Relaxed structures: F-43m ZnSe(110) on I4/m CsAgO(110)

6 cells of ZnSe(110) on 3 of CsAgO(110), with [1-10] along [1-1-1]; the film is strained by +0.8% and −3.1% in the plane and +0.7% along its normal. The learned potential PET-MAD placed the film on the substrate, for up to three pairs of terminations. DFT then relaxed up to 6 Å on each side of the interface, with the rest of the substrate held and the rest of the film rigid, and the same atoms of each slab alone.

The interface (36 Ag, 36 Cs, 36 O, 60 Se and 60 Zn atoms), relaxed in r2SCAN+rVV10:
228
Lattice="-3.0746 7.156 0 -15.3729 -7.156 0 0 0 53.76" pbc="T T F"
Cs -15.369 -4.863 6.628
Cs -12.292 -2.274 6.638
Cs -6.142 -2.274 6.638
Cs -12.295 2.293 6.628
Cs -6.146 2.293 6.628
Cs -3.068 4.882 6.638
O -12.301 -5.094 7.005
O -15.366 -2.047 7.013
O -9.217 -2.047 7.013
Ag -15.369 0.006 6.985
Ag -9.22 0.006 6.985
Ag -3.071 0.006 6.985
O -9.227 2.062 7.005
O -3.077 2.062 7.005
O -6.143 5.109 7.013
Ag -12.296 -5.084 9.046
Ag -9.222 2.072 9.046
Ag -3.073 2.072 9.046
Ag -15.373 -2.052 9.056
Ag -9.224 -2.052 9.056
Ag -6.15 5.104 9.056
O -12.298 -5.102 11.091
O -15.373 -2.039 11.106
O -9.224 -2.039 11.106
Ag -15.373 0.007 11.102
Ag -9.224 0.007 11.102
Ag -3.075 0.007 11.102
O -9.224 2.054 11.091
O -3.075 2.054 11.091
O -6.149 5.117 11.106
Cs -15.373 -4.988 11.211
Cs -12.298 -2.159 11.22
Cs -6.149 -2.159 11.22
Cs -12.298 2.168 11.211
Cs -6.149 2.168 11.211
Cs -3.075 4.997 11.22
Cs -12.298 -4.997 14.041
Cs -15.373 -2.168 14.049
Cs -9.224 -2.168 14.049
Cs -9.224 2.159 14.041
Cs -3.075 2.159 14.041
Cs -6.149 4.988 14.049
O -15.373 -5.117 14.154
O -12.298 -2.054 14.169
O -6.149 -2.054 14.169
Ag -12.298 -0.007 14.158
Ag -6.149 -0.007 14.158
O -12.298 2.039 14.154
O -6.149 2.039 14.154
O -3.075 5.102 14.169
Ag -3.075 7.149 14.158
Ag -15.373 -5.106 16.201
Ag -12.298 -2.05 16.216
Ag -6.149 -2.05 16.216
Ag -12.298 2.05 16.201
Ag -6.149 2.05 16.201
Ag -3.075 5.106 16.216
O -15.373 -5.102 18.247
O -12.298 2.054 18.247
O -6.149 2.054 18.247
Ag -15.373 -7.149 18.258
O -12.298 -2.039 18.262
O -6.149 -2.039 18.262
Ag -12.298 0.007 18.258
Ag -6.149 0.007 18.258
O -3.075 5.117 18.262
Cs -12.298 -4.988 18.367
Cs -15.373 -2.159 18.376
Cs -9.224 -2.159 18.376
Cs -9.224 2.168 18.367
Cs -3.075 2.168 18.367
Cs -6.149 4.997 18.376
Cs -15.373 -4.997 21.197
Cs -12.298 -2.168 21.205
Cs -6.149 -2.168 21.205
Cs -12.298 2.159 21.197
Cs -6.149 2.159 21.197
Cs -3.075 4.988 21.205
O -12.306 -5.128 21.323
O -15.385 -2.063 21.298
O -9.226 -2.034 21.287
Ag -15.382 -0.019 21.305
Ag -9.223 0.01 21.303
O -9.214 2.056 21.333
Ag -3.082 0.017 21.413
O -6.147 5.132 21.415
O -3.089 2.056 21.485
Ag -9.167 -2.027 23.339
Ag -12.285 -5.179 23.373
Ag -15.33 -2.08 23.352
Ag -9.192 2.023 23.386
Ag -3.055 1.969 23.54
Ag -6.044 5.204 23.467
Cs -12.28 2.154 25.277
O -12.244 -5.211 25.418
Cs -15.262 -5.071 25.432
O -15.251 -2.155 25.384
O -9.104 -2.083 25.37
O -9.191 2.018 25.432
Ag -15.263 -0.105 25.459
Ag -9.155 -0.031 25.462
Cs -6.167 2.289 25.513
O -5.923 5.138 25.506
O -3.013 1.982 25.599
Cs -12.226 -2.399 25.793
Ag -2.907 -0.023 25.751
Cs -6.152 -2.348 25.939
Cs -2.874 4.752 26.035
Zn -3.056 -0.234 28.463
Se -15.274 -3.62 28.61
Se -10.151 -1.274 28.599
Se -16.855 -0.037 28.559
Se -5.107 1.001 28.614
Se -6.577 4.55 28.564
Se -11.664 2.303 28.667
Zn -14.986 -1.341 29.137
Zn -9.759 0.988 29.15
Zn -13.425 -4.96 29.218
Zn -8.338 -2.594 29.291
Zn -4.75 3.239 29.257
Se -1.71 0.502 30.542
Zn -18.02 -0.61 30.632
Zn -16.42 -4.31 30.652
Zn -11.277 -1.81 30.676
Zn -6.123 0.508 30.728
Zn -12.822 1.73 30.712
Zn -7.626 4.13 30.679
Se -3.12 4.123 30.747
Se -11.835 -4.198 30.798
Se -6.685 -1.86 30.814
Se -13.4 -0.634 30.771
Se -8.221 1.741 30.796
Se -15.216 -3.658 32.718
Se -10.07 -1.252 32.744
Se -16.766 -0.069 32.706
Zn -2.802 -0.055 32.68
Zn -13.118 -4.858 32.786
Zn -7.98 -2.471 32.789
Zn -14.667 -1.28 32.775
Zn -9.502 1.114 32.769
Se -4.915 1.135 32.758
Se -11.601 2.318 32.754
Zn -4.379 3.51 32.764
Se -6.463 4.729 32.751
Zn -16.424 -4.245 34.756
Se -11.853 -4.23 34.756
Zn -11.3 -1.859 34.756
Se -6.728 -1.845 34.756
Zn -17.961 -0.667 34.756
Se -13.39 -0.652 34.756
Zn -6.175 0.526 34.756
Se -1.604 0.541 34.756
Zn -12.837 1.719 34.756
Se -8.266 1.733 34.756
Zn -7.713 4.104 34.756
Se -3.141 4.119 34.756
Zn -13.093 -4.841 36.765
Se -15.183 -3.634 36.765
Zn -7.969 -2.456 36.765
Zn -14.63 -1.263 36.765
Se -10.059 -1.248 36.765
Se -16.721 -0.056 36.765
Zn -2.844 -0.07 36.765
Zn -9.506 1.122 36.765
Se -4.935 1.137 36.765
Se -11.596 2.33 36.765
Zn -4.382 3.508 36.765
Se -6.472 4.715 36.765
Zn -16.424 -4.245 38.774
Se -11.853 -4.23 38.774
Zn -11.3 -1.859 38.774
Se -6.728 -1.845 38.774
Zn -17.961 -0.667 38.774
Se -13.39 -0.652 38.774
Zn -6.175 0.526 38.774
Se -1.604 0.541 38.774
Zn -12.837 1.719 38.774
Se -8.266 1.733 38.774
Zn -7.713 4.104 38.774
Se -3.141 4.119 38.774
Zn -13.093 -4.841 40.783
Se -15.183 -3.634 40.784
Zn -7.969 -2.456 40.783
Zn -14.63 -1.263 40.783
Se -10.059 -1.248 40.784
Se -16.721 -0.056 40.784
Zn -2.844 -0.07 40.783
Zn -9.506 1.122 40.783
Se -4.935 1.137 40.784
Se -11.596 2.33 40.784
Zn -4.382 3.508 40.783
Se -6.472 4.715 40.784
Zn -16.436 -4.251 42.762
Se -11.871 -4.238 42.811
Zn -11.312 -1.865 42.762
Se -6.746 -1.852 42.811
Zn -17.973 -0.673 42.762
Se -13.408 -0.66 42.811
Zn -6.187 0.52 42.762
Se -1.622 0.533 42.811
Zn -12.849 1.713 42.762
Se -8.284 1.726 42.811
Zn -7.725 4.098 42.762
Se -3.159 4.111 42.811
Se -15.182 -3.624 44.766
Se -10.058 -1.239 44.766
Se -16.719 -0.047 44.766
Se -4.933 1.146 44.766
Se -11.595 2.339 44.766
Se -6.471 4.724 44.766
Zn -13.082 -4.824 44.885
Zn -7.958 -2.439 44.885
Zn -14.62 -1.246 44.885
Zn -2.834 -0.054 44.885
Zn -9.495 1.139 44.885
Zn -4.371 3.524 44.885
Zn -11.672 -2.039 46.32
Zn -6.548 0.347 46.32
Zn -13.209 1.539 46.32
Zn -1.423 2.732 46.32
Zn -8.085 3.925 46.32
Zn -2.961 6.31 46.32
Se -11.969 -4.286 46.972
Se -6.845 -1.901 46.972
Se -13.506 -0.708 46.972
Se -1.72 0.485 46.972
Se -8.382 1.677 46.972
Se -3.258 4.063 46.972

The strained slab of F-43m ZnSe(110) alone (60 Se and 60 Zn atoms), relaxed in r2SCAN+rVV10:
120
Lattice="-3.0746 7.156 0 -15.3729 -7.156 0 0 0 32" pbc="T T F"
Se -15.243 -3.682 6.796
Se -10.119 -1.295 6.798
Se -16.78 -0.104 6.796
Se -4.994 1.088 6.796
Se -11.654 2.282 6.794
Se -6.531 4.665 6.797
Zn -13.412 -5.013 7.452
Zn -8.288 -2.627 7.452
Zn -14.949 -1.435 7.452
Zn -3.163 -0.243 7.452
Zn -9.827 0.952 7.455
Zn -4.7 3.335 7.453
Zn -16.356 -4.215 8.886
Zn -11.232 -1.83 8.886
Zn -17.894 -0.637 8.886
Zn -6.108 0.555 8.886
Zn -12.77 1.749 8.883
Zn -7.645 4.133 8.886
Se -11.796 -4.211 9.005
Se -6.671 -1.826 9.004
Se -13.333 -0.632 9.004
Se -1.547 0.56 9.004
Se -8.209 1.752 9.006
Se -3.084 4.139 9.004
Zn -13.049 -4.832 11.011
Se -15.146 -3.628 10.961
Zn -7.924 -2.446 11.011
Zn -14.586 -1.252 11.01
Se -10.022 -1.242 10.963
Zn -2.8 -0.06 11.011
Se -16.684 -0.049 10.961
Zn -9.462 1.133 11.011
Se -4.898 1.143 10.962
Se -11.559 2.336 10.961
Zn -4.338 3.517 11.011
Se -6.435 4.721 10.961
Zn -16.367 -4.228 12.99
Se -11.795 -4.214 12.99
Zn -11.242 -1.843 12.99
Se -6.671 -1.828 12.99
Zn -17.904 -0.65 12.99
Se -13.333 -0.636 12.99
Zn -6.118 0.543 12.99
Se -1.547 0.557 12.99
Zn -12.78 1.735 12.99
Se -8.208 1.75 12.99
Zn -7.655 4.121 12.99
Se -3.084 4.135 12.99
Zn -13.036 -4.824 14.999
Se -15.126 -3.617 14.999
Zn -7.912 -2.439 14.999
Zn -14.573 -1.246 14.999
Se -10.002 -1.232 14.999
Zn -2.787 -0.054 14.999
Se -16.664 -0.039 14.999
Zn -9.449 1.139 14.999
Se -4.878 1.153 14.999
Se -11.539 2.346 14.999
Zn -4.325 3.524 14.999
Se -6.415 4.731 14.999
Zn -16.367 -4.228 17.008
Se -11.795 -4.214 17.009
Zn -11.242 -1.843 17.008
Se -6.671 -1.828 17.009
Zn -17.904 -0.65 17.008
Se -13.333 -0.636 17.009
Zn -6.118 0.543 17.008
Se -1.547 0.557 17.009
Zn -12.78 1.735 17.008
Se -8.208 1.75 17.009
Zn -7.655 4.121 17.008
Se -3.084 4.135 17.009
Zn -13.036 -4.824 19.017
Se -15.126 -3.617 19.018
Zn -7.912 -2.439 19.017
Zn -14.573 -1.246 19.017
Se -10.002 -1.232 19.018
Zn -2.787 -0.054 19.017
Se -16.664 -0.039 19.018
Zn -9.449 1.139 19.017
Se -4.878 1.153 19.018
Se -11.539 2.346 19.018
Zn -4.325 3.524 19.017
Se -6.415 4.731 19.018
Zn -16.379 -4.234 20.996
Se -11.813 -4.221 21.045
Zn -11.255 -1.849 20.996
Se -6.689 -1.836 21.045
Zn -17.916 -0.656 20.996
Se -13.351 -0.643 21.045
Zn -6.13 0.537 20.996
Se -1.565 0.549 21.045
Zn -12.792 1.729 20.996
Se -8.226 1.742 21.045
Zn -7.668 4.115 20.996
Se -3.102 4.127 21.045
Se -15.125 -3.608 23
Se -10.001 -1.223 23
Se -16.662 -0.03 23
Se -4.876 1.163 23
Se -11.538 2.355 23
Se -6.414 4.741 23
Zn -13.025 -4.808 23.119
Zn -7.901 -2.422 23.119
Zn -14.563 -1.23 23.119
Zn -2.777 -0.037 23.119
Zn -9.438 1.156 23.119
Zn -4.314 3.541 23.119
Zn -11.615 -2.022 24.554
Zn -6.49 0.363 24.554
Zn -13.152 1.556 24.554
Zn -1.366 2.749 24.554
Zn -8.028 3.941 24.554
Zn -2.903 6.327 24.554
Se -11.912 -4.269 25.206
Se -6.788 -1.884 25.206
Se -13.449 -0.691 25.206
Se -1.663 0.501 25.206
Se -8.325 1.694 25.206
Se -3.201 4.079 25.206
